Relaxed structures: Fd-3m YNi2(100) on Pnma NiGe(001)

3 cells of YNi2(100) on 4 of NiGe(001), with [001] along [010]; the film is strained by −0.2% and −3.5% in the plane and +2.0% along its normal. The learned potential PET-MAD placed the film on the substrate, for up to three pairs of terminations. DFT then relaxed up to 6 Å on each side of the interface, with the rest of the substrate held and the rest of the film rigid, and the same atoms of each slab alone.

The interface (32 Ge, 74 Ni and 21 Y atoms), relaxed in r2SCAN+rVV10:
127
Lattice="-6.8514 0 0 -3.4257 -10.6304 0 0 0 38.4" pbc="T T F"
Ge -9.416 -9.012 7.611
Ge -5.99 -9.012 7.611
Ge -5.99 -3.696 7.611
Ge -2.564 -3.696 7.611
Ni -7.705 -10.506 8.161
Ni -4.279 -10.506 8.161
Ni -7.705 -5.191 8.161
Ni -4.279 -5.191 8.161
Ni -7.705 -7.919 8.741
Ni -4.279 -7.919 8.741
Ni -4.279 -2.604 8.741
Ni -0.854 -2.604 8.741
Ge -5.992 -6.343 9.263
Ge -2.566 -6.343 9.263
Ge -5.992 -1.028 9.263
Ge -2.566 -1.028 9.263
Ge -7.705 -9.579 10.369
Ge -4.279 -9.579 10.369
Ge -7.705 -4.264 10.369
Ge -4.279 -4.264 10.369
Ni -9.419 -7.984 10.94
Ni -5.994 -7.984 10.94
Ni -5.994 -2.668 10.94
Ni -2.568 -2.668 10.94
Ni -5.992 -5.35 11.589
Ni -2.567 -5.35 11.589
Ni -5.992 -0.035 11.589
Ni -2.567 -0.035 11.589
Ge -7.707 -6.953 12.222
Ge -4.281 -6.953 12.222
Ge -4.281 -1.638 12.222
Ge -0.856 -1.638 12.222
Ge -9.404 -8.996 13.194
Ge -5.991 -9.011 13.219
Ge -5.98 -3.677 13.216
Ge -2.583 -3.671 13.193
Ni -7.715 -5.298 13.824
Ni -4.256 -5.293 13.845
Ni -4.247 -10.571 13.902
Ni -4.256 -0.001 13.854
Ni -7.705 -7.962 14.45
Ni -4.279 -7.915 14.439
Ni -0.879 -2.657 14.428
Ni -4.273 -2.581 14.501
Ge -5.986 -6.379 15.105
Ge -6.017 -1.022 15.149
Ge -2.576 -6.374 15.166
Ge -2.503 -1.035 15.189
Ge -7.763 -9.709 16.096
Ge -7.774 -4.481 16.054
Ge -4.192 -4.177 16.12
Ge -4.131 -9.336 16.221
Ni -6.256 -2.852 16.512
Ni -6.26 -8.011 16.712
Ni -9.047 -7.918 16.814
Ni -2.183 -2.671 16.834
Ni -5.745 -10.542 17.347
Ni -5.873 -5.413 17.275
Ni -2.639 -5.372 17.411
Y -4.545 -1.594 17.933
Ni -9.662 -9.943 18.151
Ge -0.69 -1.291 18.15
Ge -7.546 -6.845 18.362
Y -4.312 -7.505 18.614
Ge -7.154 -9.515 18.777
Ge -4.372 -4.471 18.793
Y -7.485 -3.959 19.078
Ni -4.835 -9.856 20.118
Ni -6.497 -1.155 20.239
Ni -4.891 -2.89 20.413
Ni -6.513 -8.111 20.452
Ni -8.268 -6.348 20.493
Ni -3.007 -4.664 20.54
Y -2.448 -1.673 20.699
Y -9.08 -9.123 20.864
Y -5.623 -5.589 21.222
Ni -6.504 -9.918 22.101
Ni -4.74 -8.165 22.057
Ni -6.596 -2.818 22.059
Ni -4.821 -1.047 22.085
Ni -3.07 -6.414 22.2
Ni -8.173 -4.565 22.17
Y -0.547 -0.215 22.849
Y -3.856 -3.622 22.94
Y -7.437 -7.326 23.006
Ni -8.25 -9.937 23.874
Ni -3.105 -8.203 23.905
Ni -4.822 -6.401 23.908
Ni -6.469 -4.599 23.906
Ni -1.35 -2.812 23.919
Ni -3.074 -1.063 23.871
Y -5.635 -9.069 24.774
Y -2.242 -5.486 24.801
Y -5.665 -1.94 24.776
Ni -9.936 -9.928 25.705
Ni -8.224 -8.157 25.703
Ni -6.511 -6.385 25.705
Ni -4.798 -4.613 25.703
Ni -3.085 -2.841 25.705
Ni -1.373 -1.07 25.703
Y -3.942 -7.27 26.613
Y -7.367 -3.727 26.613
Y -3.942 -0.183 26.613
Ni -4.785 -9.937 27.497
Ni -6.523 -8.145 27.498
Ni -8.21 -6.394 27.497
Ni -3.097 -4.601 27.498
Ni -4.785 -2.85 27.497
Ni -6.523 -1.058 27.498
Y -9.08 -9.042 28.447
Y -5.655 -5.499 28.447
Y -2.229 -1.955 28.447
Ni -6.488 -9.913 29.229
Ni -4.822 -8.169 29.229
Ni -3.063 -6.37 29.229
Ni -8.247 -4.626 29.229
Ni -6.488 -2.826 29.229
Ni -4.822 -1.083 29.229
Y -7.37 -7.272 30.574
Y -3.944 -3.729 30.574
Y -0.518 -0.185 30.574
Ni -8.223 -9.918 30.854
Ni -3.089 -8.162 30.855
Ni -4.797 -6.375 30.854
Ni -6.515 -4.619 30.855
Ni -1.372 -2.831 30.854
Ni -3.089 -1.075 30.855

The strained slab of Fd-3m YNi2(100) alone (42 Ni and 21 Y atoms), relaxed in r2SCAN+rVV10:
63
Lattice="-6.8514 0 0 -3.4257 -10.6304 0 0 0 25.6" pbc="T T F"
Y -3.922 -3.696 6.515
Y -7.358 -3.711 7.528
Y -7.823 -10.358 7.963
Y -3.482 -7.682 7.96
Ni -8.085 -6.291 8.526
Ni -6.645 -1.127 8.523
Ni -4.822 -9.951 8.56
Ni -6.471 -8.09 8.557
Ni -3 -4.652 8.598
Ni -4.872 -2.761 8.597
Y -5.613 -5.534 9.417
Y -2.259 -1.878 9.41
Ni -6.478 -9.962 10.328
Ni -4.816 -8.083 10.329
Ni -3.126 -6.343 10.348
Ni -8.179 -4.567 10.303
Ni -6.543 -2.845 10.304
Ni -4.745 -1.069 10.347
Y -3.624 -10.456 10.882
Y -7.678 -7.596 10.875
Y -3.933 -3.705 11.268
Ni -4.845 -6.361 12.121
Ni -6.507 -4.604 12.114
Ni -1.361 -2.807 12.114
Ni -3.022 -1.049 12.121
Ni -8.164 -9.953 12.212
Ni -3.132 -8.092 12.213
Y -5.649 -9.018 12.957
Y -2.136 -5.527 12.972
Y -5.729 -1.887 12.974
Ni -9.928 -9.906 13.918
Ni -8.216 -8.135 13.915
Ni -6.503 -6.363 13.918
Ni -4.79 -4.592 13.915
Ni -3.077 -2.82 13.918
Ni -1.365 -1.048 13.915
Y -3.933 -7.249 14.826
Y -7.359 -3.705 14.826
Y -3.933 -0.162 14.826
Ni -4.777 -9.916 15.71
Ni -6.514 -8.123 15.71
Ni -8.202 -6.372 15.71
Ni -3.089 -4.58 15.71
Ni -4.776 -2.829 15.71
Ni -6.514 -1.036 15.71
Y -9.072 -9.021 16.66
Y -5.647 -5.477 16.66
Y -2.221 -1.934 16.66
Ni -6.48 -9.892 17.441
Ni -4.813 -8.148 17.442
Ni -3.054 -6.348 17.441
Ni -8.239 -4.604 17.442
Ni -6.48 -2.805 17.441
Ni -4.813 -1.061 17.442
Y -7.362 -7.251 18.787
Y -3.936 -3.707 18.787
Y -0.51 -0.164 18.787
Ni -8.215 -9.897 19.067
Ni -3.081 -8.141 19.067
Ni -4.789 -6.353 19.067
Ni -6.507 -4.598 19.067
Ni -1.363 -2.81 19.067
Ni -3.081 -1.054 19.067

The interface (32 Ge, 74 Ni and 21 Y atoms), relaxed in r2SCAN+rVV10:
127
Lattice="-6.8514 0 0 -3.4257 -10.6304 0 0 0 38.4" pbc="T T F"
Ge -9.416 -9.012 7.376
Ge -5.99 -9.012 7.376
Ge -5.99 -3.696 7.376
Ge -2.564 -3.696 7.376
Ni -7.705 -10.506 7.926
Ni -4.279 -10.506 7.926
Ni -7.705 -5.191 7.926
Ni -4.279 -5.191 7.926
Ni -7.705 -7.919 8.505
Ni -4.279 -7.919 8.505
Ni -4.279 -2.604 8.505
Ni -0.854 -2.604 8.505
Ge -5.992 -6.343 9.028
Ge -2.566 -6.343 9.028
Ge -5.992 -1.028 9.028
Ge -2.566 -1.028 9.028
Ge -7.705 -9.579 10.134
Ge -4.279 -9.579 10.134
Ge -7.705 -4.264 10.134
Ge -4.279 -4.264 10.134
Ni -9.419 -7.984 10.705
Ni -5.994 -7.984 10.705
Ni -5.994 -2.668 10.705
Ni -2.568 -2.668 10.705
Ni -5.992 -5.35 11.353
Ni -2.567 -5.35 11.353
Ni -5.992 -0.035 11.353
Ni -2.567 -0.035 11.353
Ge -7.707 -6.953 11.986
Ge -4.281 -6.953 11.986
Ge -4.281 -1.638 11.986
Ge -0.856 -1.638 11.986
Ge -9.43 -8.989 12.984
Ge -6.006 -8.96 12.978
Ge -6.014 -3.701 13.004
Ge -2.531 -3.668 12.996
Ni -7.713 -5.293 13.525
Ni -7.68 -10.606 13.64
Ni -4.33 -10.572 13.564
Ni -4.25 -5.285 13.578
Ni -7.73 -7.921 14.243
Ni -4.28 -7.841 14.23
Ni -4.29 -2.607 14.196
Ni -7.677 -2.685 14.295
Ge -6.067 -0.998 14.84
Ge -6.057 -6.212 14.877
Ge -2.483 -6.216 14.939
Ge -2.527 -1.13 14.911
Ge -4.367 -9.428 15.842
Ge -4.234 -4.317 15.784
Ge -7.72 -9.683 15.887
Ni -5.828 -2.732 16.325
Ni -6.194 -7.947 16.43
Ni -9.203 -7.972 16.498
Ni -2.889 -2.665 16.681
Ni -5.78 -5.374 17.133
Ni -6.454 -0.056 17.11
Ni -2.353 -0.104 17.121
Ge -7.704 -3.774 17.175
Ni -2.716 -5.269 17.252
Ge -4.491 -1.126 17.476
Ge -4.236 -7.202 17.57
Ge -7.688 -6.665 17.698
Ge -1.082 -0.894 18.997
Y -7.049 -9.206 19.114
Ni -3.811 -9.009 19.102
Y -5.34 -3.343 19.098
Ni -1.937 -3.288 19.232
Ni -5.635 -6.872 19.288
Ni -7.268 -5.194 19.357
Ni -3.38 -1.439 19.374
Ni -5.667 -0.245 19.413
Y -2.926 -6.163 20.005
Ni -8.971 -8.837 21.09
Ni -7.281 -6.994 21.101
Ni -5.437 -5.272 21.129
Ni -3.802 -10.603 21.164
Ni -3.638 -3.499 21.154
Ni -1.937 -1.678 21.206
Y -4.819 -8.147 21.678
Y -7.852 -4.125 21.775
Y -4.588 -0.865 21.767
Ni -8.951 -7.021 22.834
Ni -3.715 -5.288 22.844
Ni -7.235 -8.81 22.863
Ni -5.404 -3.482 22.9
Ni -5.483 -10.589 22.952
Ni -7.147 -1.66 22.983
Y -9.752 -9.648 23.721
Y -6.316 -6.161 23.693
Y -2.894 -2.611 23.761
Ni -7.176 -10.569 24.671
Ni -5.464 -8.797 24.668
Ni -3.75 -7.025 24.671
Ni -2.038 -5.254 24.668
Ni -7.176 -3.482 24.671
Ni -5.464 -1.71 24.668
Y -8.032 -7.91 25.575
Y -4.607 -4.367 25.575
Y -1.181 -0.823 25.575
Ni -8.891 -10.566 26.473
Ni -3.746 -8.796 26.474
Ni -5.465 -7.023 26.473
Ni -7.172 -5.252 26.474
Ni -2.04 -3.479 26.473
Ni -3.746 -1.709 26.474
Y -6.319 -9.682 27.344
Y -2.893 -6.139 27.344
Y -6.319 -2.595 27.344
Ni -3.743 -10.553 28.311
Ni -8.897 -8.812 28.313
Ni -7.169 -7.009 28.311
Ni -5.471 -5.269 28.313
Ni -3.743 -3.466 28.311
Ni -2.046 -1.726 28.313
Y -4.605 -7.913 29.118
Y -8.031 -4.369 29.118
Y -4.605 -0.826 29.118
Ni -5.482 -10.566 30.001
Ni -7.152 -8.796 29.996
Ni -8.908 -7.022 30.001
Ni -3.727 -5.253 29.996
Ni -5.482 -3.479 30.001
Ni -7.152 -1.709 29.996
Y -9.743 -9.687 31.072
Y -6.318 -6.143 31.072
Y -2.892 -2.599 31.072

The strained slab of Fd-3m YNi2(100) alone (42 Ni and 21 Y atoms), relaxed in r2SCAN+rVV10:
63
Lattice="-6.8514 0 0 -3.4257 -10.6304 0 0 0 25.6" pbc="T T F"
Ni -8.907 -10.54 7.006
Ni -3.746 -8.793 7.006
Ni -5.481 -6.996 7.006
Ni -7.171 -5.249 7.006
Ni -2.056 -3.453 7.006
Ni -3.746 -1.706 7.006
Y -6.326 -9.666 7.215
Y -2.901 -6.123 7.215
Y -6.326 -2.579 7.215
Ni -3.78 -10.567 8.623
Ni -8.872 -8.765 8.623
Ni -7.206 -7.024 8.623
Ni -5.447 -5.222 8.623
Ni -3.78 -3.481 8.623
Ni -2.021 -1.678 8.623
Y -4.613 -7.895 9.398
Y -8.039 -4.351 9.398
Y -4.613 -0.808 9.398
Ni -5.467 -10.552 10.367
Ni -7.185 -8.781 10.367
Ni -8.893 -7.009 10.367
Ni -3.76 -5.237 10.367
Ni -5.467 -3.465 10.367
Ni -7.185 -1.694 10.367
Y -9.752 -9.666 11.276
Y -6.326 -6.123 11.276
Y -2.9 -2.579 11.276
Ni -7.182 -10.552 12.175
Ni -5.47 -8.781 12.173
Ni -3.757 -7.009 12.175
Ni -2.044 -5.237 12.173
Ni -7.182 -3.465 12.175
Ni -5.47 -1.694 12.173
Y -8.039 -7.894 13.08
Y -4.613 -4.351 13.08
Y -1.187 -0.807 13.08
Ni -8.898 -10.55 13.977
Ni -3.753 -8.78 13.978
Ni -5.472 -7.007 13.977
Ni -7.178 -5.236 13.978
Ni -2.046 -3.463 13.977
Ni -3.753 -1.693 13.978
Y -6.325 -9.666 14.849
Y -2.899 -6.123 14.849
Y -6.325 -2.579 14.849
Ni -3.75 -10.537 15.816
Ni -8.903 -8.796 15.817
Ni -7.175 -6.993 15.816
Ni -5.478 -5.253 15.817
Ni -3.75 -3.45 15.816
Ni -2.052 -1.709 15.817
Y -4.612 -7.896 16.623
Y -8.037 -4.353 16.623
Y -4.611 -0.809 16.623
Ni -5.488 -10.549 17.506
Ni -7.159 -8.78 17.501
Ni -8.914 -7.006 17.506
Ni -3.733 -5.236 17.501
Ni -5.488 -3.462 17.506
Ni -7.158 -1.693 17.501
Y -9.75 -9.67 18.577
Y -6.324 -6.127 18.577
Y -2.898 -2.583 18.577
